Relaxed surfaces of CaCoSi4O10 (P4/ncc)

Miller indices refer to the conventional cell with roughly a = 7.4 Å, c = 15.4 Å. A slab's termination, or an adsorbate's site, needn't be the most stable one. Unless it was free, the lattice is the bulk crystal's, which may come from another functional.

A (001) slab (8 Ca, 8 Co, 80 O and 32 Si atoms, net moment 24 μB), relaxed in r2SCAN+U:
128
Lattice="10.4158 0 0 0 10.4442 0 0 0 30.1603" pbc="T T F"
Ca 2.664 0.419 8.174
Ca 7.735 4.786 8.178
O 7.208 2.513 8.514
O 3.165 2.694 8.499
O 9.735 5.786 8.63
Co 0.015 7.818 8.65
O 0.676 9.865 8.623
O 4.86 0.671 8.747
Co 5.189 2.609 8.705
O 5.525 4.548 8.736
O 1.827 7.299 8.675
O 8.638 8.361 8.811
O 6.181 8.962 9.529
O 9.176 1.022 9.612
O 1.217 4.187 9.644
O 6.886 6.489 9.567
O 4.224 6.687 9.614
O 3.517 9.158 9.567
Si 0.207 0.354 9.826
Si 8.167 2.257 9.767
Si 2.223 2.944 9.767
O 9.04 3.652 9.844
Si 10.181 4.847 9.838
Si 5.449 5.703 9.836
Si 2.915 7.615 9.761
Si 7.472 8.033 9.803
Si 4.961 9.936 9.819
O 1.351 1.55 9.86
O 7.334 2.088 11.145
O 3.089 3.117 11.125
O 5.477 5.162 11.347
O 10.063 5.553 11.285
O 2.381 7.47 11.285
O 0.294 10.081 11.269
O 4.981 10.438 11.343
O 7.858 8.176 11.371
Si 3.102 2.977 12.745
Si 7.303 2.211 12.766
Si 4.805 0.399 12.89
Si 5.604 4.783 12.905
Si 10.03 5.685 12.892
Si 2.16 7.448 12.875
Si 8.201 8.188 12.937
Si 0.346 9.95 12.875
O 3.564 1.449 13.066
O 6.836 3.729 13.119
O 6.173 1.17 13.332
O 4.228 4.015 13.328
O 1.05 6.326 13.308
O 8.848 6.74 13.321
O 1.537 8.898 13.292
O 9.33 9.314 13.31
O 8.615 1.778 13.545
O 1.784 3.412 13.514
O 0.728 0.776 13.746
Co 10.407 2.599 13.682
O 9.665 4.419 13.777
O 3.406 7.018 13.763
O 5.967 5.986 13.872
Co 5.196 7.817 13.899
O 7.003 8.6 13.896
O 4.428 9.645 13.855
Ca 7.849 0.047 15.05
Ca 2.556 5.174 15.01
Ca 2.553 10.4 15.044
Ca 7.842 5.274 15.099
O 3.386 1.877 16.106
Co 5.205 2.629 16.197
O 6.014 0.824 16.331
O 7.012 3.398 16.268
O 4.394 4.44 16.32
O 0.769 6.032 16.404
Co 10.411 7.848 16.425
O 9.655 9.67 16.396
O 8.618 7.053 16.542
O 1.786 8.651 16.498
O 8.966 1.605 16.739
O 1.466 3.65 16.725
O 6.227 6.334 16.826
O 4.172 9.381 16.819
O 1.143 1.053 16.865
O 9.296 4.202 16.879
O 3.639 6.783 16.897
O 6.767 8.938 16.952
Si 2.221 2.258 17.119
Si 10.075 0.501 17.241
Si 8.238 2.993 17.195
Si 0.365 4.751 17.245
Si 4.793 5.674 17.229
Si 5.598 10.043 17.244
Si 7.306 7.453 17.336
Si 3.089 8.256 17.308
O 2.674 2.36 18.653
O 7.948 2.864 18.766
O 4.829 5.397 18.817
O 5.509 10.355 18.824
O 10.047 0.39 18.853
O 0.412 4.835 18.861
O 3.024 8.306 18.928
O 7.347 7.389 18.957
Si 2.948 2.42 20.247
Si 5.447 0.483 20.324
Si 7.465 2.822 20.31
Si 4.937 4.767 20.293
Si 0.218 5.579 20.284
O 1.32 6.809 20.301
Si 8.197 7.499 20.328
Si 2.219 8.187 20.323
O 9.096 8.877 20.29
Si 10.202 10.109 20.288
O 6.172 3.78 20.414
O 9.164 6.22 20.41
O 4.209 1.454 20.54
O 1.249 9.459 20.459
O 6.866 1.295 20.605
O 3.521 3.95 20.585
O 1.726 2.057 21.154
Co 10.377 2.635 21.423
O 8.579 3.187 21.353
O 4.886 5.884 21.435
Co 5.218 7.83 21.417
O 5.537 9.774 21.427
O 9.726 0.587 21.5
O 0.661 4.665 21.515
O 7.243 7.739 21.589
O 3.197 7.935 21.563
Ca 2.659 5.679 21.949
Ca 7.751 10.006 21.95

A (001) slab with H2O added as an adsorbate (8 Ca, 8 Co, 2 H, 81 O and 32 Si atoms, net moment 24 μB), relaxed in r2SCAN+U with the first 36 atoms held:
131
Lattice="10.4158 0 0 0 10.4442 0 0 0 30.1603" pbc="T T F"
Ca 2.659 0.437 6.933
Ca 7.74 4.787 6.933
O 7.219 2.519 7.283
O 3.174 2.707 7.277
O 9.733 5.793 7.38
Co 10.414 7.832 7.422
O 0.67 9.875 7.382
O 4.867 0.674 7.481
Co 5.197 2.615 7.464
O 5.528 4.555 7.479
O 1.799 7.292 7.518
O 8.619 8.377 7.549
O 6.883 6.5 8.312
O 6.18 8.98 8.341
O 3.52 9.167 8.311
O 9.17 1.016 8.41
O 1.228 4.21 8.416
O 4.223 6.688 8.371
Si 8.176 2.269 8.539
Si 2.221 2.957 8.537
Si 0.211 0.36 8.594
O 1.339 1.568 8.605
O 9.059 3.657 8.602
Si 10.186 4.865 8.595
Si 5.451 5.706 8.583
Si 2.926 7.628 8.555
Si 7.472 8.04 8.562
Si 4.954 9.96 8.576
O 7.336 2.119 9.914
O 3.07 3.109 9.907
O 10.053 5.589 10.032
O 0.338 10.081 10.032
O 4.929 0.061 10.086
O 5.492 5.147 10.089
O 2.469 7.517 10.104
O 7.89 8.156 10.123
Si 7.306 2.218 11.535
Si 3.1 3.004 11.528
Si 10.044 5.703 11.642
Si 0.355 9.964 11.644
Si 4.801 0.418 11.653
Si 5.605 4.8 11.656
Si 2.178 7.463 11.68
Si 8.215 8.204 11.691
O 3.597 1.499 11.9
O 6.809 3.722 11.907
O 1.084 6.303 12.043
O 9.315 9.362 12.045
O 6.198 1.143 12.079
O 4.206 4.077 12.075
O 8.891 6.777 12.102
O 1.508 8.889 12.106
O 8.617 1.799 12.32
O 1.789 3.417 12.319
Co 10.41 2.609 12.442
O 0.752 0.794 12.5
O 9.653 4.425 12.495
O 5.992 6.014 12.595
O 3.4 7.051 12.609
O 7.001 8.613 12.632
O 4.408 9.656 12.602
Co 5.2 7.834 12.668
Ca 7.823 0.048 13.79
Ca 2.568 5.176 13.785
Ca 7.848 5.259 13.84
Ca 2.557 10.411 13.867
Co 5.195 2.612 15.027
O 4.427 4.432 15.025
O 5.969 0.792 15.054
O 6.996 3.407 15.051
O 0.738 6.009 15.065
O 9.655 9.648 15.086
O 3.405 1.803 15.171
Co 10.414 7.832 15.161
O 8.627 7.012 15.307
O 1.782 8.654 15.347
O 6.194 6.397 15.534
O 1.033 1.122 15.551
O 8.837 1.527 15.553
O 1.55 3.695 15.579
O 9.347 4.1 15.565
O 4.214 9.272 15.574
O 3.58 6.705 15.72
O 6.83 8.959 15.713
Si 10.019 0.469 15.969
Si 2.134 2.237 16.018
Si 8.223 2.982 15.967
Si 0.362 4.761 15.969
Si 4.809 5.651 15.963
Si 5.607 10.009 15.988
Si 7.317 7.451 16.086
Si 3.096 8.207 16.118
O 7.958 2.963 17.55
O 4.958 5.31 17.526
O 10.052 0.319 17.573
O 2.263 2.24 17.627
O 0.326 4.956 17.565
O 5.513 10.319 17.566
O 7.363 7.365 17.707
O 3.071 8.27 17.74
Si 4.949 4.758 19.034
Si 0.198 5.599 19.038
Si 10.213 10.076 19.023
Si 5.446 0.483 19.051
Si 2.914 2.422 19.098
Si 7.471 2.832 19.091
O 1.304 6.818 19.103
Si 8.177 7.493 19.099
Si 2.231 8.172 19.125
O 9.095 8.864 19.067
O 4.204 1.465 19.195
O 3.513 3.957 19.238
O 1.271 9.462 19.202
O 6.872 1.29 19.306
O 6.171 3.767 19.277
O 9.143 6.222 19.251
O 8.592 3.128 20.147
O 4.857 5.906 20.135
O 9.773 0.597 20.215
Co 10.411 2.615 20.221
O 0.652 4.606 20.195
Co 5.184 7.852 20.187
O 5.519 9.811 20.19
O 1.887 2.153 20.28
O 7.205 7.771 20.336
O 3.183 7.949 20.386
Ca 7.753 10.032 20.683
Ca 2.658 5.611 20.79
H 2.377 3.035 21.557
O 2.709 3.724 22.22
H 3.455 3.316 22.664

A (001) slab with NH3 added as an adsorbate (8 Ca, 8 Co, 3 H, 1 N, 80 O and 32 Si atoms, net moment 24 μB), relaxed in r2SCAN+U with the first 36 atoms held:
132
Lattice="10.4158 0 0 0 10.4442 0 0 0 30.1603" pbc="T T F"
Ca 2.659 0.437 6.933
Ca 7.74 4.787 6.933
O 7.219 2.519 7.283
O 3.174 2.707 7.277
O 9.733 5.793 7.38
Co 10.414 7.832 7.422
O 0.67 9.875 7.382
O 4.867 0.674 7.481
Co 5.197 2.615 7.464
O 5.528 4.555 7.479
O 1.799 7.292 7.518
O 8.619 8.377 7.549
O 6.883 6.5 8.312
O 6.18 8.98 8.341
O 3.52 9.167 8.311
O 9.17 1.016 8.41
O 1.228 4.21 8.416
O 4.223 6.688 8.371
Si 8.176 2.269 8.539
Si 2.221 2.957 8.537
Si 0.211 0.36 8.594
O 1.339 1.568 8.605
O 9.059 3.657 8.602
Si 10.186 4.865 8.595
Si 5.451 5.706 8.583
Si 2.926 7.628 8.555
Si 7.472 8.04 8.562
Si 4.954 9.96 8.576
O 7.336 2.119 9.914
O 3.07 3.109 9.907
O 10.053 5.589 10.032
O 0.338 10.081 10.032
O 4.929 0.061 10.086
O 5.492 5.147 10.089
O 2.469 7.517 10.104
O 7.89 8.156 10.123
Si 7.304 2.219 11.535
Si 3.098 3.002 11.528
Si 10.041 5.703 11.643
Si 0.352 9.964 11.642
Si 4.8 0.419 11.651
Si 5.605 4.799 11.657
Si 2.177 7.463 11.68
Si 8.212 8.204 11.692
O 3.591 1.494 11.889
O 6.81 3.723 11.911
O 1.08 6.306 12.047
O 9.313 9.361 12.045
O 6.195 1.146 12.077
O 4.208 4.072 12.078
O 8.887 6.776 12.105
O 1.506 8.89 12.101
O 8.616 1.802 12.321
O 1.786 3.422 12.312
Co 10.409 2.613 12.443
O 0.744 0.795 12.499
O 9.651 4.429 12.503
O 5.99 6.011 12.602
O 3.398 7.049 12.608
O 7.002 8.612 12.639
O 4.409 9.651 12.592
Co 5.199 7.832 12.667
Ca 7.846 0.049 13.791
Ca 2.57 5.176 13.786
Ca 2.554 10.405 13.834
Ca 7.846 5.267 13.862
O 5.984 0.796 15.017
O 3.405 1.827 15.019
Co 5.207 2.617 14.995
O 4.427 4.438 15.046
O 7.002 3.414 15.11
O 0.753 6.019 15.114
O 9.666 9.657 15.096
Co 10.411 7.836 15.18
O 8.622 7.024 15.345
O 1.784 8.655 15.313
O 4.211 9.292 15.549
O 1.074 1.104 15.577
O 8.875 1.542 15.556
O 1.547 3.683 15.55
O 9.352 4.122 15.571
O 6.195 6.395 15.566
O 3.585 6.722 15.72
O 6.82 8.968 15.741
Si 10.047 0.472 15.982
Si 2.189 2.239 15.957
Si 8.252 2.986 15.992
Si 0.377 4.749 15.985
Si 4.801 5.66 15.983
Si 5.6 10.034 15.97
Si 7.308 7.462 16.118
Si 3.095 8.227 16.095
O 2.488 2.261 17.533
O 5.463 10.412 17.527
O 10.065 0.313 17.585
O 8.053 2.953 17.588
O 0.354 4.876 17.593
O 4.906 5.334 17.556
O 7.331 7.379 17.74
O 3.056 8.318 17.716
Si 5.456 0.482 19.047
Si 4.957 4.744 19.048
Si 0.2 5.59 19.032
O 1.321 6.802 19.046
Si 10.196 10.08 19.044
Si 2.936 2.4 19.084
Si 7.488 2.813 19.098
Si 8.175 7.495 19.119
Si 2.225 8.18 19.098
O 9.087 8.86 19.08
O 6.19 3.76 19.228
O 9.148 6.218 19.207
O 1.248 9.444 19.238
O 6.887 1.279 19.302
O 4.231 1.466 19.307
O 3.526 3.944 19.304
O 1.799 2.095 20.121
O 5.538 9.756 20.124
O 9.749 0.606 20.224
Co 10.404 2.616 20.206
O 8.559 3.124 20.217
O 0.647 4.646 20.239
O 4.879 5.871 20.177
Co 5.215 7.82 20.176
O 3.188 7.91 20.346
O 7.224 7.716 20.382
Ca 2.655 5.65 20.679
Ca 7.738 10.034 20.776
H 7.95 2.135 21.797
N 7.603 1.424 22.46
H 6.682 1.732 22.75
H 8.196 1.483 23.28

A (001) slab (8 Ca, 8 Co, 80 O and 32 Si atoms, net moment 24 μB), relaxed in r2SCAN+U with the first 36 atoms held:
128
Lattice="10.4158 0 0 0 10.4442 0 0 0 30.1603" pbc="T T F"
Ca 2.659 0.437 6.933
Ca 7.74 4.787 6.933
O 7.219 2.519 7.283
O 3.174 2.707 7.277
O 9.733 5.793 7.38
Co 10.414 7.832 7.422
O 0.67 9.875 7.382
O 4.867 0.674 7.481
Co 5.197 2.615 7.464
O 5.528 4.555 7.479
O 1.799 7.292 7.518
O 8.619 8.377 7.549
O 6.883 6.5 8.312
O 6.18 8.98 8.341
O 3.52 9.167 8.311
O 9.17 1.016 8.41
O 1.228 4.21 8.416
O 4.223 6.688 8.371
Si 8.176 2.269 8.539
Si 2.221 2.957 8.537
Si 0.211 0.36 8.594
O 1.339 1.568 8.605
O 9.059 3.657 8.602
Si 10.186 4.865 8.595
Si 5.451 5.706 8.583
Si 2.926 7.628 8.555
Si 7.472 8.04 8.562
Si 4.954 9.96 8.576
O 7.336 2.119 9.914
O 3.07 3.109 9.907
O 10.053 5.589 10.032
O 0.338 10.081 10.032
O 4.929 0.061 10.086
O 5.492 5.147 10.089
O 2.469 7.517 10.104
O 7.89 8.156 10.123
Si 7.305 2.22 11.535
Si 3.098 3 11.528
Si 10.041 5.703 11.643
Si 0.353 9.964 11.643
Si 4.8 0.42 11.651
Si 5.605 4.798 11.656
Si 2.177 7.463 11.68
Si 8.212 8.204 11.692
O 3.586 1.49 11.885
O 6.816 3.728 11.902
O 6.19 1.153 12.082
O 4.211 4.066 12.08
O 1.077 6.309 12.05
O 8.884 6.774 12.101
O 1.51 8.892 12.099
O 9.316 9.357 12.05
O 8.617 1.797 12.318
O 1.784 3.423 12.308
Co 10.408 2.611 12.444
O 0.742 0.792 12.505
O 9.656 4.429 12.505
O 5.985 6.012 12.599
O 3.397 7.048 12.611
O 7.003 8.614 12.638
O 4.413 9.652 12.595
Co 5.199 7.833 12.667
Ca 7.849 0.048 13.802
Ca 2.555 5.175 13.793
Ca 7.846 5.27 13.845
Ca 2.554 10.395 13.836
O 3.396 1.835 14.986
Co 5.203 2.611 14.968
O 7.008 3.389 15.006
O 5.995 0.795 15.056
O 4.41 4.428 15.053
O 0.75 6.015 15.143
O 9.655 9.65 15.145
Co 10.41 7.832 15.196
O 8.618 7.023 15.32
O 1.786 8.643 15.311
O 8.906 1.56 15.528
O 1.502 3.661 15.525
O 1.096 1.073 15.6
O 9.313 4.147 15.601
O 6.199 6.362 15.566
O 4.204 9.306 15.564
O 3.597 6.725 15.726
O 6.806 8.944 15.736
Si 2.191 2.241 15.939
Si 8.22 2.98 15.949
Si 10.051 0.482 16
Si 0.358 4.738 15.999
Si 4.797 5.646 15.989
Si 5.604 10.022 15.991
Si 7.306 7.441 16.105
Si 3.096 8.227 16.099
O 2.525 2.306 17.505
O 7.905 2.912 17.519
O 10.054 0.373 17.612
O 0.359 4.845 17.612
O 4.899 5.31 17.56
O 5.494 10.364 17.561
O 7.338 7.346 17.726
O 3.06 8.32 17.72
Si 0.216 5.575 19.045
O 1.338 6.789 19.04
O 9.067 8.875 19.039
Si 10.191 10.089 19.047
Si 5.452 0.479 19.066
Si 2.934 2.405 19.069
Si 7.471 2.814 19.076
Si 4.949 4.741 19.062
Si 8.183 7.488 19.099
Si 2.222 8.176 19.097
O 9.172 6.23 19.214
O 1.233 9.432 19.222
O 6.881 1.278 19.338
O 4.223 1.459 19.283
O 6.179 3.759 19.267
O 3.521 3.942 19.336
O 1.782 2.06 20.073
O 8.611 3.16 20.096
Co 10.406 2.612 20.21
O 4.873 5.889 20.17
Co 5.205 7.83 20.178
O 5.534 9.771 20.168
O 9.732 0.569 20.262
O 0.669 4.652 20.264
O 7.228 7.735 20.358
O 3.181 7.927 20.352
Ca 2.66 5.661 20.709
Ca 7.745 10.003 20.71
